Relaxed structures: Fm-3m Li2S(110) on C2 BaTi2O5(10-1)

3 cells of Li2S(110) on 1 of BaTi2O5(10-1), with [1-10] along [010]; the film is strained by +2.3% and −2.1% in the plane and +0.0% along its normal. The learned potential PET-MAD placed the film on the substrate, for up to three pairs of terminations. DFT then relaxed up to 6 Å on each side of the interface, with the rest of the substrate held and the rest of the film rigid, and the same atoms of each slab alone.

The interface (15 Ba, 54 Li, 75 O, 27 S and 30 Ti atoms), relaxed in r2SCAN+rVV10:
201
Lattice="3.9172 0 0 0 17.3775 0 0 0 53.76" pbc="T T F"
O 0.073 0.146 6.852
O 2.093 15.557 7.671
O 1.999 10.411 7.773
Ti 3.818 15.978 8.028
Ti 0.028 1.39 8.098
O 1.991 1.862 8.129
O 1.991 7.493 8.325
Ba 1.997 12.821 8.335
Ti 1.998 9.161 8.937
O 3.871 0.004 9.3
O 0.033 3.143 9.278
O 0.096 14.669 9.408
Ba 0.021 6.356 9.495
O 0.037 9.169 9.566
Ti 1.982 3.021 9.777
O 0.049 11.978 9.791
O 2.007 4.58 10.813
O 1.998 10.141 10.935
Ti 0.074 10.519 10.912
Ba 1.938 16.492 10.943
O 1.97 1.849 11.024
Ti 3.847 13.428 11.103
O 2.047 13.602 11.054
O 1.989 7.333 11.207
O 0.035 11.919 12.33
O 0.065 5.65 12.418
Ti 1.854 5.734 12.405
O 0.014 0.026 12.508
Ti 2.014 8.616 12.491
O 0.042 9.119 12.499
O 0.069 14.714 12.584
Ba 3.914 2.747 12.687
O 1.989 7.284 13.696
Ti 0.032 16.192 13.729
O 1.993 10.225 13.858
O 2.002 4.535 13.976
Ba 1.969 13.223 13.976
O 1.993 16.222 14.094
Ti 0.032 10.255 14.222
O 1.989 1.785 14.256
Ba 0.003 6.37 15.307
O 0.051 11.76 15.345
O 0.038 17.337 15.437
Ti 2.005 0.435 15.451
Ti 1.871 3.337 15.497
O 0.059 3.386 15.532
O 0.022 9.047 15.46
O 0.028 14.571 15.582
O 1.987 1.675 16.822
O 1.981 7.199 16.945
O 2.018 12.861 16.873
Ti 3.829 12.91 16.907
Ti 0.046 15.811 16.953
O 1.997 16.287 16.967
O 2.009 4.486 17.06
Ba 1.961 9.876 17.097
O 0.03 14.461 18.149
Ti 1.99 5.991 18.182
O 0.035 0.025 18.311
Ba 0.01 3.023 18.429
O 0.044 11.712 18.429
O 0.035 6.021 18.546
Ti 1.99 0.055 18.675
O 0.03 8.962 18.709
O 2.009 1.56 19.797
Ba 1.961 13.547 19.76
O 1.997 7.136 19.89
Ti 0.046 7.613 19.904
O 1.981 16.224 19.913
O 1.987 4.371 20.035
Ti 3.829 10.514 19.95
O 2.018 10.563 19.985
O 0.059 2.66 21.325
O 0.028 8.853 21.275
Ti 1.871 2.709 21.36
Ti 2.005 5.611 21.406
O 0.038 6.087 21.42
O 0.022 14.377 21.397
O 0.051 11.664 21.513
Ba 0.003 17.053 21.55
O 1.989 4.261 22.601
Ti 0.032 13.168 22.635
O 1.993 7.202 22.764
O 2.002 1.512 22.881
Ba 1.969 10.2 22.881
O 1.993 13.199 22.999
Ti 0.032 7.232 23.128
O 1.989 16.139 23.162
Ba 0.006 3.323 24.17
O 0.055 8.731 24.239
Ti 1.87 0.308 24.432
O 0.019 6.022 24.353
O 0.038 14.305 24.356
Ti 2.006 14.788 24.365
O 0.071 0.396 24.46
O 0.028 11.53 24.519
Ti 3.829 9.947 25.744
O 1.993 16.085 25.66
O 1.983 4.171 25.808
O 2.026 9.829 25.768
Ti 0.053 12.843 25.933
O 1.996 13.288 25.93
Ba 1.951 6.872 25.959
O 2.014 1.449 26.077
Ti 1.999 3.031 27.074
O 0.034 11.416 27.06
O 0.054 8.691 27.326
O 0.035 14.268 27.274
Ba 0.022 17.095 27.292
O 0.049 2.944 27.536
O 3.911 5.916 27.577
Ti 1.994 14.251 27.862
Ba 1.965 10.439 28.537
O 1.988 15.918 28.566
Ti 3.828 7.407 28.748
O 2.004 4.194 28.761
Ti 0.062 4.538 28.852
O 2.02 7.559 28.89
O 1.989 12.968 29.01
O 0.152 5.923 30.071
Li 1.983 15.838 30.48
Li 1.757 7.104 30.773
Li 1.957 4.483 30.925
S 0.037 9.024 30.899
Li 1.983 13.37 30.859
S 0.008 2.99 30.993
Li 1.968 1.704 31.226
S 0.025 14.745 31.166
Li 1.993 9.846 31.812
Li 3.905 7.46 32.93
Li 0.016 16.205 32.937
Li 0.006 4.555 32.978
S 1.962 6.027 32.976
Li 0.022 13.409 33.018
S 1.973 0.31 33.077
Li 0.013 1.661 33.134
S 1.983 11.824 33.06
Li 0.026 10.615 33.261
S 0.01 3.192 35.047
Li 1.968 4.613 35.026
Li 1.966 7.455 35.003
S 0.011 8.936 34.986
Li 1.976 13.329 35.05
Li 1.974 16.204 35.009
Li 1.97 1.713 35.056
Li 1.975 10.405 35.094
S 0.016 14.745 35.086
S 1.971 0.269 37.048
Li 0.012 1.721 37.048
Li 0.013 4.61 37.048
S 1.971 6.062 37.048
Li 0.012 7.513 37.048
Li 0.013 10.403 37.048
S 1.971 11.854 37.048
Li 0.012 13.306 37.048
Li 0.013 16.195 37.048
Li 1.972 1.714 39.05
S 0.013 3.166 39.049
Li 1.971 4.617 39.049
Li 1.972 7.507 39.05
S 0.013 8.958 39.049
Li 1.971 10.41 39.049
Li 1.972 13.299 39.05
S 0.013 14.751 39.049
Li 1.971 16.202 39.049
S 1.971 0.269 41.051
Li 0.012 1.721 41.05
Li 0.013 4.61 41.051
S 1.971 6.062 41.051
Li 0.012 7.513 41.05
Li 0.013 10.403 41.051
S 1.971 11.854 41.051
Li 0.012 13.306 41.05
Li 0.013 16.195 41.051
Li 1.972 1.713 43.041
S 0.014 3.166 43.019
Li 1.972 4.618 43.04
Li 1.972 7.506 43.041
S 0.014 8.958 43.019
Li 1.972 10.411 43.04
Li 1.972 13.298 43.041
S 0.014 14.751 43.019
Li 1.972 16.203 43.04
Li 0.011 1.741 45.025
Li 0.014 4.59 45.024
Li 0.011 7.533 45.025
Li 0.014 10.383 45.024
Li 0.011 13.326 45.025
Li 0.014 16.175 45.024
S 1.972 0.27 45.081
S 1.972 6.062 45.081
S 1.972 11.854 45.081
Li 1.973 1.871 46.941
Li 1.973 4.458 46.939
Li 1.973 7.663 46.941
Li 1.973 10.251 46.939
Li 1.973 13.455 46.941
Li 1.973 16.044 46.939
S 0.016 3.165 46.986
S 0.016 8.957 46.986
S 0.016 14.75 46.986

The strained slab of Fm-3m Li2S(110) alone (54 Li and 27 S atoms), relaxed in r2SCAN+rVV10:
81
Lattice="3.9172 0 0 0 17.3775 0 0 0 30.24" pbc="T T F"
Li 1.978 1.875 7.232
S 0.02 3.17 7.185
Li 1.977 4.464 7.231
Li 1.979 7.669 7.229
S 0.021 8.965 7.185
Li 1.978 10.26 7.237
Li 1.979 13.46 7.231
S 0.021 14.755 7.185
Li 1.978 16.05 7.233
S 1.977 0.275 9.09
Li 0.018 1.743 9.144
Li 0.019 4.6 9.143
S 1.977 6.067 9.088
Li 0.018 7.535 9.143
Li 0.02 10.39 9.147
S 1.978 11.861 9.091
Li 0.017 13.331 9.146
Li 0.019 16.18 9.143
Li 1.976 1.717 11.127
S 0.018 3.171 11.149
Li 1.975 4.622 11.13
Li 1.977 7.509 11.127
S 0.018 8.963 11.15
Li 1.975 10.417 11.129
Li 1.976 13.303 11.128
S 0.018 14.756 11.15
Li 1.976 16.212 11.129
S 1.975 0.275 13.118
Li 0.016 1.726 13.117
Li 0.017 4.615 13.118
S 1.975 6.067 13.118
Li 0.016 7.518 13.117
Li 0.017 10.408 13.118
S 1.975 11.86 13.118
Li 0.016 13.311 13.117
Li 0.017 16.201 13.118
Li 1.976 1.719 15.119
S 0.017 3.171 15.119
Li 1.975 4.622 15.119
Li 1.976 7.512 15.119
S 0.017 8.963 15.119
Li 1.975 10.415 15.119
Li 1.976 13.304 15.119
S 0.017 14.756 15.119
Li 1.975 16.207 15.119
S 1.975 0.275 17.12
Li 0.016 1.726 17.12
Li 0.017 4.615 17.12
S 1.975 6.067 17.12
Li 0.016 7.518 17.12
Li 0.017 10.408 17.12
S 1.975 11.86 17.12
Li 0.016 13.311 17.12
Li 0.017 16.201 17.12
Li 1.976 1.719 19.111
S 0.018 3.171 19.088
Li 1.976 4.623 19.109
Li 1.976 7.511 19.111
S 0.018 8.963 19.088
Li 1.976 10.416 19.109
Li 1.976 13.303 19.111
S 0.018 14.756 19.088
Li 1.976 16.209 19.109
S 1.976 0.275 21.15
Li 0.015 1.746 21.095
Li 0.018 4.595 21.094
S 1.976 6.067 21.15
Li 0.015 7.538 21.095
Li 0.018 10.388 21.094
S 1.976 11.86 21.15
Li 0.015 13.331 21.095
Li 0.018 16.18 21.094
Li 1.977 1.876 23.011
Li 1.976 4.464 23.008
Li 1.977 7.668 23.011
Li 1.976 10.256 23.008
Li 1.977 13.461 23.011
Li 1.976 16.049 23.008
S 0.02 3.17 23.055
S 0.02 8.963 23.055
S 0.02 14.755 23.055

The interface (15 Ba, 54 Li, 75 O, 27 S and 30 Ti atoms), relaxed in r2SCAN+rVV10:
201
Lattice="3.9172 0 0 0 17.3775 0 0 0 53.76" pbc="T T F"
O 0.098 6.058 6.706
O 0.053 0.104 6.979
Ti 1.947 6.056 7.145
O 2.076 15.549 7.839
O 1.993 10.419 8.004
Ti 3.826 16.033 8.122
Ti 0.029 1.427 8.24
O 1.986 1.82 8.221
O 1.995 7.51 8.28
O 1.99 4.814 8.351
Ba 1.979 12.902 8.544
Ti 1.995 9.185 9.139
O 3.883 0.011 9.417
O 0.028 3.038 9.442
O 0.077 14.66 9.614
O 0.035 9.151 9.695
Ti 1.986 3.111 9.809
Ba 0.007 6.177 9.827
O 0.035 11.989 9.946
O 1.995 10.161 11.048
O 1.975 1.896 11.067
O 2.011 4.546 11.091
Ti 0.054 10.58 11.109
Ba 1.947 16.588 11.053
Ti 3.84 13.51 11.218
O 2.032 13.584 11.218
O 1.985 7.373 11.325
O 0.028 11.876 12.506
O 0.022 0.022 12.629
O 0.059 5.683 12.557
Ti 1.871 5.732 12.591
Ti 2.005 8.634 12.638
O 0.038 9.11 12.651
O 0.051 14.687 12.744
Ba 0.003 2.699 12.781
O 1.989 7.284 13.833
Ti 0.032 16.192 13.866
O 1.993 10.225 13.995
O 2.002 4.535 14.113
Ba 1.969 13.223 14.113
O 1.993 16.222 14.231
O 1.989 1.785 14.393
Ti 0.032 10.255 14.359
Ba 0.003 6.37 15.445
O 0.051 11.76 15.482
Ti 2.005 0.435 15.588
Ti 1.871 3.337 15.634
O 0.022 9.047 15.597
O 0.038 17.337 15.575
O 0.059 3.386 15.669
O 0.028 14.571 15.719
O 1.987 1.675 16.959
O 2.018 12.861 17.01
Ti 3.829 12.91 17.044
O 1.981 7.199 17.082
Ti 0.046 15.811 17.09
O 1.997 16.287 17.104
O 2.009 4.486 17.197
Ba 1.961 9.876 17.234
Ti 1.99 5.991 18.319
O 0.03 14.461 18.286
O 0.035 0.025 18.448
Ba 0.01 3.023 18.566
O 0.044 11.712 18.566
O 0.035 6.021 18.683
Ti 1.99 0.055 18.812
O 0.03 8.962 18.846
O 2.009 1.56 19.934
Ba 1.961 13.547 19.897
O 1.997 7.136 20.027
Ti 0.046 7.613 20.041
O 1.981 16.224 20.05
Ti 3.829 10.514 20.087
O 2.018 10.563 20.122
O 1.987 4.371 20.172
O 0.028 8.853 21.412
O 0.059 2.66 21.462
Ti 1.871 2.709 21.497
Ti 2.005 5.611 21.543
O 0.022 14.377 21.535
O 0.038 6.087 21.557
O 0.051 11.664 21.65
Ba 0.003 17.053 21.687
O 1.989 4.261 22.738
Ti 0.032 13.168 22.772
O 1.993 7.202 22.901
O 2.002 1.512 23.018
Ba 1.969 10.2 23.018
O 1.993 13.199 23.136
Ti 0.032 7.232 23.265
O 1.989 16.139 23.299
Ba 0.004 3.365 24.297
O 0.038 8.767 24.272
O 0.03 11.621 24.535
O 0.035 14.345 24.476
Ti 2.004 14.758 24.491
Ti 1.864 0.264 24.553
O 0.071 0.419 24.613
O 0.026 6.069 24.568
O 1.999 9.862 25.803
O 1.988 16.069 25.786
Ti 3.879 9.828 25.874
Ti 0.038 12.773 25.958
O 1.991 13.256 26.01
O 1.98 4.107 26.084
O 2.005 1.375 26.286
Ba 1.974 6.862 26.299
O 0.025 11.395 27.139
Ti 1.986 2.884 27.272
O 0.031 8.681 27.267
O 0.03 14.199 27.396
Ba 0.02 16.973 27.47
O 0.029 2.841 27.782
Ti 1.988 14.132 27.927
O 0.024 5.748 28.018
Ba 1.967 10.4 28.506
O 1.984 15.757 28.66
Ti 0.027 4.38 28.974
O 1.986 3.857 29.161
O 1.984 12.958 29.207
Li 1.981 15.679 30.483
Li 1.977 12.579 30.978
Li 1.985 3.781 31.135
S 0.023 17.022 31.128
S 0.021 10.792 31.236
Li 1.981 0.804 31.328
S 0.026 5.227 31.302
Li 1.984 6.612 31.28
Li 1.98 9.829 31.793
Li 0.021 15.363 32.919
Li 0.02 12.429 33.088
S 1.979 13.864 33.075
Li 0.023 0.843 33.182
S 1.982 2.362 33.161
Li 0.023 3.72 33.248
Li 0.023 6.62 33.319
S 1.981 8.013 33.253
Li 0.022 9.472 33.319
Li 1.98 12.48 35.12
Li 1.98 15.304 35.075
Li 1.98 0.817 35.181
Li 1.981 3.705 35.211
S 0.022 5.173 35.221
S 0.021 10.966 35.194
S 0.021 16.778 35.164
Li 1.981 6.606 35.266
Li 1.98 9.556 35.262
Li 0.022 0.832 37.195
S 1.98 2.283 37.195
Li 0.021 3.735 37.194
Li 0.022 6.624 37.195
S 1.98 8.076 37.195
Li 0.021 9.527 37.194
Li 0.022 12.417 37.195
S 1.98 13.868 37.195
Li 0.021 15.32 37.194
Li 1.98 0.838 39.196
Li 1.981 3.728 39.196
S 0.022 5.179 39.196
Li 1.98 6.631 39.196
Li 1.981 9.52 39.196
S 0.022 10.972 39.196
Li 1.98 12.423 39.196
Li 1.981 15.313 39.196
S 0.022 16.764 39.196
Li 0.022 0.832 41.197
S 1.98 2.283 41.197
Li 0.021 3.735 41.197
Li 0.022 6.624 41.197
S 1.98 8.076 41.197
Li 0.021 9.527 41.197
Li 0.022 12.417 41.197
S 1.98 13.868 41.197
Li 0.021 15.32 41.197
Li 1.981 0.84 43.187
Li 1.981 3.727 43.188
S 0.023 5.179 43.166
Li 1.981 6.632 43.187
Li 1.981 9.52 43.188
S 0.023 10.972 43.166
Li 1.981 12.425 43.187
Li 1.981 15.312 43.188
S 0.023 16.764 43.166
Li 0.023 0.812 45.171
S 1.981 2.283 45.227
Li 0.02 3.754 45.172
Li 0.023 6.604 45.171
S 1.981 8.076 45.227
Li 0.02 9.547 45.172
Li 0.023 12.397 45.171
S 1.981 13.868 45.227
Li 0.02 15.339 45.172
Li 1.982 0.68 47.085
Li 1.982 3.884 47.088
S 0.025 5.179 47.133
Li 1.982 6.472 47.085
Li 1.982 9.677 47.088
S 0.025 10.971 47.133
Li 1.982 12.265 47.085
Li 1.982 15.469 47.088
S 0.025 16.764 47.133

The interface (15 Ba, 54 Li, 75 O, 27 S and 30 Ti atoms), relaxed in r2SCAN+rVV10:
201
Lattice="3.9172 0 0 0 17.3775 0 0 0 53.76" pbc="T T F"
O 0.038 12.363 7.138
O 0.03 3.427 7.173
Ti 1.995 12.001 7.387
O 0.03 0.455 7.668
Ba 0.008 5.756 7.823
O 1.989 10.566 8.22
Ti 0.034 2.125 8.303
O 1.995 13.441 8.579
Ba 1.982 16.753 8.841
O 1.991 2.061 8.911
O 1.995 7.57 9.08
Ti 0.035 13.365 9.102
O 1.985 4.86 9.195
Ba 0.012 9.345 10.029
O 0.053 14.831 10.1
O 0.035 2.97 10.329
O 0.027 12.117 10.255
Ti 2.007 3.447 10.357
O 0.045 6.39 10.538
Ti 1.905 6.406 10.469
O 0.028 0.16 10.579
Ti 0.055 1.494 11.837
O 1.99 4.621 11.789
O 1.984 10.168 11.772
O 2.028 15.816 11.753
Ti 3.81 16.001 11.805
O 1.996 1.895 11.868
O 2 7.479 12.076
Ba 1.963 12.906 12.074
O 0.03 0.107 13.048
Ti 1.99 9.014 13.082
O 0.035 3.047 13.21
Ba 0.01 6.046 13.328
O 0.044 14.735 13.328
O 0.035 9.044 13.446
Ti 1.99 3.078 13.575
O 0.03 11.985 13.608
O 2.009 4.583 14.697
Ba 1.961 16.57 14.66
O 1.981 1.869 14.812
O 1.997 10.159 14.79
Ti 0.046 10.636 14.803
Ti 3.829 13.537 14.85
O 1.987 7.394 14.935
O 2.018 13.586 14.884
O 0.059 5.683 16.225
O 0.028 11.876 16.174
O 0.022 0.022 16.297
Ti 1.871 5.732 16.26
Ti 2.005 8.634 16.306
O 0.038 9.11 16.319
Ba 0.003 2.699 16.449
O 0.051 14.687 16.412
O 1.989 7.284 17.501
Ti 0.032 16.192 17.535
O 1.993 10.225 17.663
O 2.002 4.535 17.781
Ba 1.969 13.223 17.781
O 1.993 16.222 17.899
Ti 0.032 10.255 18.028
O 1.989 1.785 18.061
Ba 0.003 6.37 19.113
O 0.051 11.76 19.15
O 0.038 17.337 19.243
Ti 2.005 0.435 19.256
Ti 1.871 3.337 19.302
O 0.059 3.386 19.337
O 0.022 9.047 19.265
O 0.028 14.571 19.388
O 1.987 1.675 20.627
O 1.981 7.199 20.75
O 2.018 12.861 20.678
Ti 3.829 12.91 20.712
Ti 0.046 15.811 20.759
O 1.997 16.287 20.772
O 2.009 4.486 20.865
Ba 1.961 9.876 20.902
Ti 1.99 5.991 21.987
O 0.03 14.461 21.954
O 0.035 0.025 22.116
Ba 0.01 3.023 22.234
O 0.044 11.712 22.234
O 0.035 6.021 22.352
Ti 1.99 0.055 22.48
O 0.03 8.962 22.514
O 2.009 1.56 23.603
Ba 1.961 13.547 23.566
O 1.997 7.136 23.696
Ti 0.046 7.613 23.709
O 1.981 16.224 23.718
O 2.021 10.548 23.765
Ti 3.829 10.514 23.755
O 1.986 4.367 23.86
O 0.064 8.876 25.019
O 0.041 2.656 25.129
Ti 1.847 2.688 25.154
Ti 2.007 5.606 25.238
O 0.042 6.075 25.305
O 0.038 11.702 25.278
O 0.016 14.318 25.315
Ba 3.858 16.984 25.387
O 1.955 4.236 26.424
Ba 2.071 10.07 26.46
Ti 0.005 13.139 26.594
O 1.969 1.524 26.686
O 2.008 7.076 26.655
O 1.973 13.257 27.014
Ti 0.045 7.034 27.142
O 1.827 16.152 27.054
Ba 3.875 3.243 27.89
O 0.127 8.732 27.909
O 0.333 11.391 28.014
Ti 1.809 0.201 28.213
O 3.868 14.451 28.185
Ti 1.802 14.713 28.337
O 3.895 0.517 28.362
O 3.849 5.903 28.429
Ti 0.352 10.059 29.163
O 2.112 16.259 29.518
O 2.541 10.327 29.7
Li 3.08 6.643 30.05
Li 3.557 0.324 30.333
S 1.659 2.138 30.46
Li 3.01 12.069 30.6
S 1.336 13.61 30.703
Li 3.293 15.084 30.678
S 0.856 8.08 30.92
Li 3.548 3.198 31.204
Li 2.772 9.247 31.224
Li 1.486 0.685 32.572
S 3.422 16.626 32.649
S 3.349 4.995 32.706
Li 1.299 6.54 32.663
Li 1.415 15.152 32.669
Li 1.208 12.307 32.774
Li 1.443 3.696 32.889
Li 1.079 9.445 32.946
S 3.126 10.88 32.9
Li 3.355 0.647 34.689
S 1.385 2.122 34.697
Li 3.271 6.453 34.734
Li 3.31 15.206 34.717
Li 3.342 3.573 34.774
S 1.292 7.901 34.786
Li 3.207 9.375 34.824
Li 3.251 12.316 34.799
S 1.32 13.769 34.753
Li 1.33 0.697 36.762
Li 1.331 3.586 36.762
S 3.289 5.038 36.762
Li 1.33 6.489 36.762
Li 1.331 9.379 36.762
S 3.289 10.83 36.762
Li 1.33 12.282 36.762
Li 1.331 15.171 36.762
S 3.289 16.623 36.762
Li 3.289 0.69 38.764
S 1.33 2.141 38.764
Li 3.288 3.593 38.763
Li 3.289 6.482 38.764
S 1.33 7.934 38.764
Li 3.288 9.385 38.763
Li 3.289 12.275 38.764
S 1.33 13.726 38.764
Li 3.288 15.178 38.763
Li 1.33 0.697 40.764
Li 1.331 3.586 40.765
S 3.289 5.038 40.765
Li 1.33 6.489 40.764
Li 1.331 9.379 40.765
S 3.289 10.83 40.765
Li 1.33 12.282 40.764
Li 1.331 15.171 40.765
S 3.289 16.623 40.765
S 1.331 2.141 42.733
S 1.331 7.934 42.733
S 1.331 13.726 42.733
Li 3.29 0.689 42.755
Li 3.29 3.594 42.754
Li 3.29 6.482 42.755
Li 3.29 9.387 42.754
Li 3.29 12.274 42.755
Li 3.29 15.179 42.754
Li 1.329 0.717 44.739
Li 1.332 3.566 44.739
Li 1.329 6.509 44.739
Li 1.332 9.359 44.739
Li 1.329 12.302 44.739
Li 1.332 15.151 44.739
S 3.29 5.038 44.795
S 3.29 10.83 44.795
S 3.29 16.623 44.795
Li 3.291 0.846 46.656
S 1.333 2.141 46.7
Li 3.29 3.434 46.653
Li 3.291 6.639 46.656
S 1.333 7.933 46.7
Li 3.29 9.227 46.653
Li 3.291 12.431 46.656
S 1.333 13.726 46.7
Li 3.29 15.019 46.653
